Relaxed structures from a DFT study of these cases:
- an O vacancy with added N near the interface of amorphous HfO2 on amorphous InGa3Zn2O8
- an O vacancy near the interface of amorphous HfO2 on amorphous InGa3Zn2O8

They can include metastable forms and reference structures, such as a clean host or a free molecule. Learned potentials proposed many of the starting structures, and made any amorphous part.

A periodic cell (Ga30Hf40In10NO159Zn20, charge +1, net moment 2 μB), relaxed in r2SCAN:
260
Lattice="11 0 0 0 11 0 0 0 25.96" pbc="T T T"
O 6.332 8.397 0.002
Ga 0.897 4.842 0.205
O 0.66 1.324 0.362
Ga 1.842 9.348 0.55
O 4.547 5.742 0.731
O 4.316 10.986 0.655
O 0.592 8.023 0.812
O 10.303 5.822 0.948
O 3.483 8.46 0.912
Zn 4.797 1.886 0.991
In 9.759 2.443 1.092
O 7.722 9.967 1.326
Zn 7.308 0.855 1.733
O 1.863 5.505 1.686
O 7.203 5.866 1.721
Zn 7.111 7.973 1.789
In 9.807 9.822 1.837
O 1.048 10.357 1.922
Ga 1.42 1.291 2.12
O 6.247 2.609 2.14
Zn 5.75 4.568 2.116
Ga 4.529 9.773 2.096
O 3.176 2.024 2.165
Ga 0.533 6.768 2.277
O 9.068 7.782 2.328
O 0.608 3.034 2.363
O 9.354 0.868 2.474
O 8.91 3.72 2.548
Ga 8.914 5.604 2.543
In 3.49 6.771 2.461
Zn 2.661 3.837 2.695
O 5.256 8.077 2.858
O 5.792 0.05 2.997
O 1.724 7.856 3.171
O 4.261 4.91 3.373
O 3.351 10.168 3.462
Zn 7.59 2.848 3.64
O 10.608 5.791 3.559
Zn 4.079 1.007 3.689
Ga 1.512 9.666 3.723
Ga 0.186 4.062 3.877
O 1.171 0.753 4.039
O 10.321 9.646 3.991
O 8.194 6.05 4.301
In 10.086 0.8 4.516
O 1.919 4.275 4.546
In 9.083 7.948 4.489
Ga 6.766 10.652 4.49
Ga 5.478 7.876 4.711
O 7.127 8.884 4.689
O 8.023 0.997 4.945
O 3.491 6.914 4.873
O 10.246 2.965 5.015
O 6.584 3.587 5.05
Ga 3.478 5.063 5.151
O 3.692 1.951 5.252
Ga 7.234 5.182 5.567
O 1.642 9.37 5.597
O 5.906 6.429 5.725
O 5.901 0.225 6.007
In 1.914 1.196 5.982
Zn 5.07 2.895 6.131
Ga 2.779 8.06 6.104
O 4.592 8.709 6.335
O 9.767 7.894 6.449
O 10.82 0.337 6.571
Zn 0.011 9.34 6.678
Ga 7.465 1.128 6.799
Ga 10.463 3.394 6.787
O 4.056 4.518 6.826
Ga 4.763 10.385 7.136
O 1.094 2.648 7.252
O 10.573 5.146 7.252
O 7.968 5.157 7.287
O 3.059 0.04 7.412
Zn 5.688 7.263 7.406
O 6.289 2.349 7.535
O 9.111 2.333 7.569
Ga 9.125 6.604 7.594
O 2.051 7.478 7.696
O 8.341 10.748 7.771
Ga 9.924 0.672 8.239
Zn 0.982 5.897 8.181
O 7.421 7.651 8.223
In 7.657 3.563 8.733
Ga 4.263 4.686 8.72
O 0.407 9.819 8.664
O 5.763 10.38 8.669
Ga 7.462 9.425 8.846
Zn 1.973 2.576 8.865
O 4.561 6.705 8.864
Ga 2.201 10.342 8.887
Zn 5.473 1.549 9.224
O 3.868 2.888 9.192
O 10.229 6.875 9.172
Ga 2.867 7.429 9.43
O 6.014 4.656 9.52
O 2.429 5.518 9.543
O 3.452 9.202 9.62
O 7.301 1.79 9.812
O 1.976 0.775 9.971
Ga 10.731 8.66 9.976
O 9.995 1.079 10.09
O 8.956 9.239 10.078
In 6.284 6.629 10.191
O 8.92 4.093 10.453
O 6.417 8.803 10.521
O 1.35 3.218 10.573
Ga 9.596 5.853 10.612
O 1.335 7.831 10.626
Ga 4.878 9.92 10.684
O 4.849 0.749 10.882
Ga 8.278 0.941 11.021
Zn 0.649 0.285 11.242
O 8.142 6.742 11.175
In 3.289 2.03 11.275
Ga 1.923 4.915 11.293
In 10.528 2.991 11.499
O 0.027 5.286 11.586
Ga 7.976 8.682 11.651
O 3.488 4.037 11.836
O 5.076 6.641 11.919
O 10.989 9.549 11.889
Zn 7.787 3.877 12.212
O 7.952 10.541 12.183
O 4.504 9.453 12.432
Ga 1.037 8.039 12.523
O 7.946 1.978 12.556
Ga 4.739 5.038 12.641
O 10.693 1.237 12.664
O 2.07 6.296 12.83
O 2.427 0.927 12.854
O 6.171 4.028 13.115
Zn 9.781 10.506 13.141
O 0.906 3.572 13.228
Zn 5.65 8.091 13.182
N 9.284 4.481 13.354
O 10.509 7.279 13.363
O 7.569 8.152 13.364
Zn 3.278 10.28 13.558
Hf 0.278 5.427 13.816
Hf 7.125 0.902 14.103
O 1.992 8.623 14.072
Hf 1.165 1.804 14.207
O 4.285 5.203 14.498
Zn 8.892 7.344 14.517
Hf 3.134 6.925 14.717
O 8.67 10.742 14.726
O 5.34 1.894 14.847
O 4.894 7.889 14.97
O 0.388 0.052 15.2
O 10.458 2.47 15.234
Hf 5.696 3.898 15.156
O 1.637 5.645 15.329
O 6.025 10.48 15.254
O 7.937 2.194 15.419
O 3.066 10.636 15.455
O 2.377 2.569 15.579
O 10.082 5.715 15.557
O 7.302 4.991 15.66
Hf 9.11 3.946 15.947
Hf 9.644 0.847 16.071
O 7.993 7.803 16.17
Hf 1.414 9.528 16.166
Hf 4.631 0.584 16.313
Hf 6.182 8.741 16.382
O 2.602 7.685 16.582
O 10.915 8.034 16.674
O 0.082 3.985 17.131
O 5.365 3.98 17.136
Hf 0.701 6.175 17.061
Hf 1.951 3.082 17.394
O 10.103 10.357 17.464
O 5.474 7.196 17.599
O 4.786 9.773 17.585
O 6.057 1.168 17.675
O 8.492 4.277 17.777
Hf 6.841 5.617 17.821
Hf 9.115 8.473 17.784
O 3.563 1.811 17.897
O 9.477 1.851 17.87
O 7.427 9.64 17.931
O 2.126 10.052 17.898
O 2.282 4.989 18.009
Hf 3.633 8.11 18.398
O 1.039 1.66 18.529
O 8.236 6.822 18.714
Hf 5.348 2.804 18.841
O 10.777 5.751 18.896
Hf 10.116 3.619 18.957
O 1.663 7.56 19.024
Hf 10.221 0.432 19.188
Hf 6.583 0.01 19.311
Hf 2.75 0.434 19.355
O 6.156 4.743 19.471
O 10.143 8.42 19.563
O 3.854 6.492 19.695
O 7.017 2.095 19.837
Hf 1.819 5.676 19.946
O 4.723 0.926 20
O 3.412 9.448 20.04
O 8.505 10.808 20.117
O 0.87 3.851 20.221
O 0.853 10.755 20.21
O 8.928 4.504 20.308
O 4.23 3.437 20.433
O 9.969 2.062 20.453
Hf 9.479 6.488 20.461
Hf 0.937 8.761 20.572
O 6.239 9.782 20.96
O 2.429 1.587 21.1
Hf 4.768 5.338 21.19
Hf 7.63 3.3 21.333
O 0.426 6.76 21.291
O 8.105 7.696 21.335
Hf 0.633 2.286 21.541
O 2.692 5.582 21.762
Hf 8.196 9.636 21.834
Hf 4.44 9.047 21.861
Hf 4.253 2.017 22.025
O 6.657 4.922 22.017
O 5.345 7.192 22.017
O 10.345 9.45 21.967
O 2.344 8.423 22.107
O 6.259 2.145 22.514
O 9.156 5.717 22.483
O 4.267 10.963 22.517
O 8.733 2.823 22.95
O 4.276 3.98 22.909
Hf 7.28 6.694 22.973
O 0.51 3.492 23.107
Hf 1.681 6.761 23.102
O 0.495 0.937 23.216
O 7.263 8.724 23.5
O 8.752 10.764 23.508
Hf 10.745 10.155 23.785
Hf 9.686 4.39 23.89
O 3.204 1.713 24.009
O 0.387 8.2 23.98
O 4.317 8.919 24.009
Hf 7.134 2.201 24.424
O 3.147 6.365 24.411
O 0.35 5.784 24.513
O 5.836 5.969 24.474
Hf 3.961 10.854 24.556
O 6.106 0.307 24.678
Hf 1.306 2.192 24.668
O 8.515 6.569 24.748
Hf 4.183 4.489 24.804
O 1.944 10.283 24.941
O 8.067 3.925 25.083
Hf 7.547 9.976 25.163
O 5.454 2.998 25.403
Hf 10.233 7.351 25.409
Hf 4.679 7.462 25.373
O 10.711 3.489 25.52
O 2.366 3.826 25.474
O 9.66 9.415 25.529
Zn 7.236 5.482 25.827
O 8.238 1.265 25.884

A periodic cell (Ga30Hf40In10NO159Zn20, charge -1), relaxed in r2SCAN:
260
Lattice="11 0 0 0 11 0 0 0 25.96" pbc="T T T"
O 6.293 8.385 0.011
Ga 0.865 4.839 0.196
O 0.626 1.324 0.37
Ga 1.818 9.343 0.554
O 4.518 5.742 0.731
O 4.292 10.98 0.657
O 0.555 8.027 0.805
O 10.276 5.825 0.947
O 3.457 8.454 0.912
Zn 4.771 1.883 0.988
In 9.725 2.439 1.093
O 7.695 9.959 1.329
Zn 7.282 0.853 1.726
O 1.839 5.506 1.675
O 7.182 5.864 1.72
Zn 7.088 7.97 1.794
In 9.784 9.818 1.835
O 1.031 10.357 1.925
Ga 1.396 1.294 2.124
O 6.228 2.606 2.138
Zn 5.734 4.561 2.112
Ga 4.514 9.772 2.095
O 3.155 2.021 2.166
Ga 0.511 6.768 2.268
O 9.046 7.78 2.336
O 0.587 3.038 2.37
O 9.34 0.863 2.473
In 3.473 6.765 2.465
O 8.883 3.718 2.551
Ga 8.892 5.602 2.551
Zn 2.638 3.837 2.686
O 5.244 8.078 2.853
O 5.773 0.054 2.995
O 1.705 7.857 3.156
O 4.246 4.894 3.36
O 3.338 10.167 3.46
O 10.593 5.791 3.555
Zn 4.051 1.007 3.705
Zn 7.569 2.844 3.651
Ga 1.497 9.67 3.723
Ga 0.177 4.067 3.889
O 1.176 0.764 4.047
O 10.309 9.65 3.98
O 8.181 6.047 4.309
In 10.091 0.801 4.523
O 1.912 4.279 4.541
In 9.073 7.949 4.497
Ga 6.762 10.67 4.486
Ga 5.483 7.875 4.705
O 7.123 8.9 4.671
O 3.495 6.899 4.843
O 8.025 1.013 4.932
O 10.244 2.965 5.023
O 6.567 3.599 5.052
Ga 3.481 5.048 5.149
O 3.68 1.984 5.253
Ga 7.241 5.177 5.601
O 1.626 9.341 5.578
O 5.925 6.445 5.732
O 5.894 0.264 5.985
In 1.905 1.247 6.019
Ga 2.776 8.044 6.078
Zn 5.071 2.897 6.169
O 4.588 8.709 6.291
O 9.757 7.914 6.448
O 10.843 0.356 6.562
Zn 0.023 9.346 6.692
Ga 7.5 1.14 6.804
Ga 10.442 3.409 6.801
O 4.078 4.54 6.818
Ga 4.761 10.381 7.096
O 10.601 5.179 7.168
O 1.077 2.686 7.296
O 7.998 5.131 7.303
O 3.062 0.034 7.382
Zn 5.675 7.274 7.411
O 6.323 2.359 7.546
O 9.116 2.314 7.57
Ga 9.16 6.586 7.588
O 2.072 7.455 7.662
O 8.382 10.725 7.717
Zn 0.974 5.89 8.202
O 7.428 7.636 8.222
Ga 9.942 0.658 8.261
O 0.448 9.849 8.636
O 5.805 10.334 8.586
Ga 4.247 4.678 8.744
In 7.704 3.538 8.84
Ga 7.508 9.423 8.832
O 4.583 6.707 8.882
Ga 2.236 10.38 8.904
Zn 1.809 2.665 8.994
Zn 5.552 1.465 9.149
O 3.811 2.871 9.108
O 10.272 6.879 9.141
Ga 2.884 7.425 9.395
O 6.019 4.648 9.5
O 2.422 5.487 9.514
O 3.498 9.208 9.559
O 7.382 1.665 9.771
O 2.006 0.81 9.986
Ga 10.786 8.698 9.971
O 9.01 9.258 10.041
O 10.034 1.036 10.105
In 6.39 6.633 10.144
O 9.04 4.095 10.4
O 6.505 8.863 10.517
Ga 9.636 5.829 10.59
O 1.394 7.853 10.554
O 1.25 3.212 10.738
Ga 4.914 9.886 10.655
O 4.907 0.709 10.775
Ga 8.361 0.937 11.064
In 3.421 2.081 11.143
O 8.225 6.8 11.145
Zn 0.595 0.442 11.223
Ga 1.928 4.928 11.335
O 3.586 4.112 11.648
O 0.096 5.432 11.602
Ga 8.069 8.723 11.661
O 0.125 9.612 11.81
In 10.447 3.154 11.916
O 5.234 6.64 11.879
O 8.237 10.541 12.287
O 4.527 9.399 12.385
Ga 1.136 8.093 12.468
O 7.986 1.97 12.575
Ga 4.811 5.053 12.56
Zn 7.814 3.924 12.791
O 2.126 6.404 12.774
O 2.876 1.061 12.866
O 0.014 1.324 12.889
O 6.025 3.886 13.225
Zn 5.693 8.071 13.177
O 7.594 8.171 13.35
O 1.257 3.766 13.355
O 10.585 7.46 13.387
Zn 10.099 10.444 13.352
N 9.49 4.272 13.58
Zn 3.404 10.286 13.563
Hf 0.147 5.531 13.773
O 2.106 8.687 14.036
Hf 1.706 2.036 14.121
Hf 7.348 0.855 14.178
O 4.164 5.277 14.328
Zn 8.955 7.53 14.531
Hf 3.094 6.94 14.658
O 4.886 7.88 14.944
O 8.718 10.66 14.905
O 5.668 1.87 14.982
O 0.201 10.502 15.02
Hf 5.215 3.817 15.226
O 6.012 10.44 15.207
O 8.497 2.148 15.339
O 1.555 5.726 15.289
O 2.974 10.863 15.389
O 3.125 2.862 15.472
O 9.971 5.932 15.57
Hf 8.889 4.166 15.696
O 7.003 4.904 15.661
O 0.65 1.884 15.84
Hf 9.918 0.797 16.098
Hf 1.465 9.45 16.1
O 7.96 7.83 16.171
Hf 4.653 0.573 16.289
Hf 6.145 8.723 16.358
O 2.624 7.685 16.572
O 10.907 8.069 16.751
O 10.914 4.022 16.937
Hf 0.572 6.147 16.996
Hf 1.845 2.969 17.166
O 5.222 4.002 17.225
O 4.713 9.769 17.503
O 5.43 7.192 17.6
O 9.992 10.367 17.555
O 6.004 1.166 17.709
O 8.404 4.286 17.692
Hf 6.757 5.555 17.826
Hf 9.055 8.477 17.791
O 3.473 1.771 17.862
O 9.521 1.819 17.885
O 2.064 10.108 17.864
O 2.106 4.836 17.971
O 7.335 9.607 17.99
Hf 3.61 8.088 18.38
O 1.025 1.782 18.653
O 8.166 6.809 18.707
Hf 10.038 3.633 18.828
Hf 5.247 2.779 18.863
O 10.715 5.744 18.86
O 1.641 7.546 19.026
Hf 2.656 0.461 19.326
Hf 10.134 0.453 19.255
Hf 6.523 10.997 19.33
O 6.101 4.696 19.511
O 3.807 6.411 19.629
O 10.082 8.389 19.58
O 6.944 2.075 19.854
Hf 1.762 5.636 19.884
O 4.64 0.919 20.007
O 3.393 9.424 20.017
O 8.845 4.492 20.228
O 0.795 10.734 20.197
O 8.429 10.803 20.158
O 0.714 3.923 20.305
O 4.135 3.421 20.446
Hf 9.424 6.457 20.423
O 9.853 2.091 20.478
Hf 0.885 8.733 20.536
O 6.183 9.769 20.985
O 2.352 1.58 21.146
Hf 4.715 5.315 21.168
Hf 7.613 3.287 21.305
O 0.373 6.753 21.277
O 8.059 7.67 21.34
Hf 0.56 2.334 21.511
O 2.642 5.58 21.725
Hf 4.38 9.039 21.843
Hf 8.14 9.607 21.846
Hf 4.187 2.001 22.023
O 6.605 4.897 22.023
O 5.289 7.177 21.995
O 10.282 9.449 21.965
O 2.292 8.419 22.097
O 9.101 5.66 22.447
O 6.204 2.14 22.516
O 4.209 10.949 22.52
O 4.215 3.971 22.91
Hf 7.234 6.658 22.949
O 8.675 2.814 22.968
O 0.456 3.484 23.13
Hf 1.636 6.746 23.063
O 0.427 0.935 23.229
O 7.228 8.691 23.518
O 8.693 10.752 23.514
Hf 10.69 10.152 23.769
Hf 9.633 4.386 23.897
O 3.162 1.701 24.027
O 0.344 8.193 23.967
O 4.278 8.908 24.007
Hf 7.093 2.193 24.408
O 3.108 6.357 24.395
O 0.316 5.78 24.507
O 5.8 5.962 24.473
Hf 3.922 10.844 24.554
O 6.067 0.294 24.675
Hf 1.258 2.179 24.657
O 8.502 6.521 24.72
Hf 4.137 4.481 24.795
O 1.914 10.275 24.947
O 8.023 3.907 25.103
Hf 7.504 9.962 25.164
O 5.412 2.994 25.401
Hf 10.202 7.346 25.396
Hf 4.64 7.452 25.362
O 10.67 3.489 25.53
O 2.327 3.818 25.474
O 9.616 9.401 25.526
Zn 7.199 5.478 25.823
O 8.199 1.254 25.884

A periodic cell (Ga30Hf40In10NO159Zn20, charge +4, net moment 1 μB), relaxed in r2SCAN:
260
Lattice="11 0 0 0 11 0 0 0 25.96" pbc="T T T"
O 6.369 8.369 -0.002
Ga 0.904 4.905 0.194
O 0.649 1.437 0.496
Ga 1.872 9.393 0.574
O 4.452 10.944 0.649
O 4.585 5.743 0.734
O 0.621 8.059 0.821
O 3.5 8.46 0.91
Zn 4.878 1.855 0.968
O 10.334 5.862 0.965
In 9.723 2.415 1.055
O 7.753 9.945 1.352
O 1.908 5.593 1.652
O 7.288 5.858 1.728
Zn 7.337 0.822 1.806
Zn 7.189 7.955 1.793
In 9.832 9.831 1.903
O 1.048 10.384 1.944
Zn 5.793 4.573 2.026
O 3.258 1.964 2.119
O 6.298 2.618 2.126
Ga 4.62 9.767 2.106
Ga 1.463 1.333 2.211
Ga 0.562 6.817 2.306
Zn 2.752 3.85 2.357
In 3.538 6.804 2.436
O 9.159 7.787 2.371
O 9.374 0.881 2.525
O 8.994 3.695 2.52
O 0.892 3.155 2.604
Ga 9.019 5.565 2.557
O 5.371 8.086 2.799
O 5.866 0.048 3.08
O 4.242 4.749 3.294
O 1.75 7.872 3.254
O 3.398 10.151 3.431
Zn 7.612 2.947 3.58
O 10.713 5.776 3.595
Zn 4.112 0.994 3.678
Ga 1.539 9.713 3.716
O 1.229 0.749 4.086
Ga 0.437 4.147 4.114
O 10.376 9.644 4.069
O 8.294 6 4.316
In 9.166 7.904 4.538
In 10.143 0.831 4.558
Ga 6.817 10.602 4.576
O 3.752 6.897 4.659
Ga 5.605 7.798 4.653
O 7.206 8.829 4.731
O 8.124 0.846 5.106
O 10.409 2.963 5.12
Ga 3.79 5.021 5.101
O 6.795 3.498 5.159
O 1.954 4.63 5.158
O 3.761 1.863 5.293
Ga 7.402 5.139 5.638
O 1.762 9.446 5.596
O 6.004 6.33 5.688
Ga 2.862 8.028 5.811
O 5.955 0.147 6.126
In 1.996 1.097 6.068
Zn 5.252 2.695 6.114
O 4.646 8.641 6.292
O 9.874 7.814 6.511
O 10.853 0.307 6.621
Zn 0.09 9.305 6.603
O 4.355 4.366 6.76
Ga 7.559 0.987 6.901
Ga 10.581 3.208 6.937
Zn 1.718 5.073 7.075
O 2.141 7.122 7.218
Ga 4.741 10.278 7.155
Zn 5.813 7.236 7.339
O 1.281 2.584 7.363
O 10.804 4.98 7.35
O 8.15 5.185 7.365
O 3.076 10.963 7.545
Ga 9.615 6.373 7.617
O 6.428 2.246 7.652
O 9.236 2.21 7.764
O 8.331 10.686 8.03
Ga 10.019 0.482 8.359
O 7.278 7.654 8.475
In 7.796 3.537 8.721
Ga 4.419 4.441 8.67
O 4.685 6.517 8.747
O 0.319 9.816 8.676
O 5.657 10.264 8.774
O 2.577 4.947 8.897
Ga 2.923 7.005 8.862
Ga 2.14 10.376 9.026
Zn 1.977 2.619 9.147
Ga 7.394 9.369 9.087
Zn 5.558 1.367 9.277
O 4.014 2.692 9.383
O 10.069 6.944 9.39
O 6.122 4.507 9.658
O 3.227 8.991 9.664
Ga 10.54 8.679 9.99
O 7.294 1.849 10.125
O 2.025 0.823 10.151
O 0.586 3.573 10.208
In 6.307 6.606 10.185
O 10.007 0.912 10.296
O 1.832 6.902 10.319
O 8.843 9.377 10.391
O 8.777 4.155 10.613
Ga 4.772 9.813 10.592
Ga 1.524 5.082 10.707
Ga 9.442 5.879 10.832
O 6.339 8.806 10.813
O 5.037 0.56 11.044
Ga 8.305 0.691 11.135
O 0.759 9.229 11.323
Zn 0.676 0.188 11.407
In 3.717 2.118 11.491
In 10.228 2.806 11.539
Zn 6.922 3.336 11.504
O 7.982 6.748 11.464
Ga 2.341 8.216 11.549
O 2.776 4.108 11.726
O 4.874 6.486 11.736
O 10.941 5.744 11.9
Ga 7.96 8.614 12.04
O 3.846 9.154 12.204
O 8.262 2.112 12.549
Ga 4.156 5.012 12.463
O 5.328 3.532 12.619
O 7.971 10.578 12.576
O 0.342 1.469 12.792
O 2.181 6.884 12.882
Zn 5.262 7.871 12.996
O 9.699 8.282 13.024
O 3.123 0.959 13.08
Hf 0.075 6.917 13.609
O 7.003 8.222 13.634
Zn 3.971 10.28 13.793
Zn 9.668 9.92 13.904
O 10.794 3.819 13.958
Hf 7.321 0.978 14.144
N 0.947 3.976 14.136
O 4.021 5.32 14.34
Hf 1.648 1.163 14.405
Zn 7.848 6.805 14.523
O 1.236 8.38 14.555
O 9.586 5.943 14.653
O 7.118 4.882 14.85
Hf 2.887 7.027 14.787
O 4.51 8.188 14.845
O 5.741 2.022 14.945
O 5.65 10.6 14.938
Hf 5.386 3.97 15.019
O 0.09 10.722 14.971
O 8.577 2.312 15.213
O 1.179 5.817 15.165
O 8.422 10.736 15.225
O 2.706 10.69 15.41
O 3.045 2.38 15.537
Hf 8.992 4.263 15.651
O 0.498 1.98 15.917
Hf 9.78 0.957 16.204
Hf 4.473 0.841 16.272
Hf 5.98 8.913 16.264
Hf 1.04 9.432 16.346
O 7.596 7.562 16.381
O 2.356 7.629 16.718
O 10.592 7.9 16.759
O 10.786 4.233 16.875
O 5.356 4.157 16.992
Hf 1.802 2.964 17.157
Hf 0.698 6.2 17.151
O 8.222 4.615 17.377
O 4.617 9.948 17.392
O 5.207 7.389 17.485
O 10.197 10.376 17.507
O 5.905 1.293 17.614
Hf 6.65 5.881 17.845
Hf 8.887 8.484 17.848
O 7.272 9.761 17.834
O 9.376 1.897 17.938
O 3.419 1.896 17.96
O 2.09 4.847 17.982
O 2.042 10.045 17.971
Hf 3.481 8.242 18.416
O 0.923 1.858 18.606
Hf 5.255 2.958 18.802
Hf 10.084 3.701 18.888
O 10.668 5.779 18.887
O 8.033 6.941 18.875
O 1.526 7.569 19.058
Hf 6.479 0.131 19.304
Hf 10.118 0.494 19.288
Hf 2.674 0.504 19.399
O 5.939 4.924 19.399
O 10.006 8.455 19.564
O 3.724 6.555 19.672
O 6.915 2.217 19.786
O 4.663 0.999 19.99
O 8.728 4.518 20.047
Hf 1.744 5.698 19.985
O 3.425 9.547 20.037
O 8.395 10.857 20.107
O 0.772 10.819 20.238
O 0.659 3.958 20.309
O 4.167 3.49 20.425
O 9.852 2.139 20.502
Hf 9.396 6.459 20.471
Hf 0.788 8.79 20.602
O 6.184 9.825 20.927
O 2.364 1.66 21.134
Hf 4.709 5.391 21.171
O 0.347 6.789 21.314
Hf 7.67 3.303 21.357
O 8.111 7.703 21.408
Hf 0.559 2.345 21.59
O 2.629 5.601 21.77
O 6.616 4.93 21.935
Hf 4.394 9.09 21.864
Hf 8.096 9.652 21.857
Hf 4.229 2.07 22.026
O 5.308 7.22 22.013
O 10.269 9.486 21.965
O 2.297 8.46 22.056
O 9.076 5.542 22.359
O 4.236 0.006 22.515
O 6.258 2.18 22.485
O 4.261 4.023 22.895
O 8.735 2.815 23
Hf 7.236 6.668 22.959
Hf 1.68 6.81 23.119
O 0.526 3.512 23.173
O 0.439 0.973 23.272
O 7.219 8.719 23.513
O 8.691 10.787 23.506
Hf 10.675 10.191 23.785
Hf 9.666 4.424 23.938
O 3.207 1.768 24.027
O 0.397 8.262 23.994
O 4.277 8.951 24.015
Hf 7.148 2.186 24.418
O 3.155 6.378 24.409
O 0.349 5.83 24.506
O 5.849 5.967 24.474
O 6.111 0.322 24.633
Hf 3.974 10.9 24.563
Hf 1.311 2.197 24.724
O 8.597 6.486 24.652
Hf 4.189 4.491 24.799
O 1.96 10.406 25.013
O 8.078 3.901 25.137
Hf 7.526 9.981 25.189
O 5.466 3.006 25.389
Hf 10.246 7.396 25.425
Hf 4.688 7.49 25.362
O 2.381 3.843 25.547
O 9.631 9.42 25.515
O 10.721 3.53 25.556
Zn 7.272 5.505 25.822
O 8.223 1.229 25.902
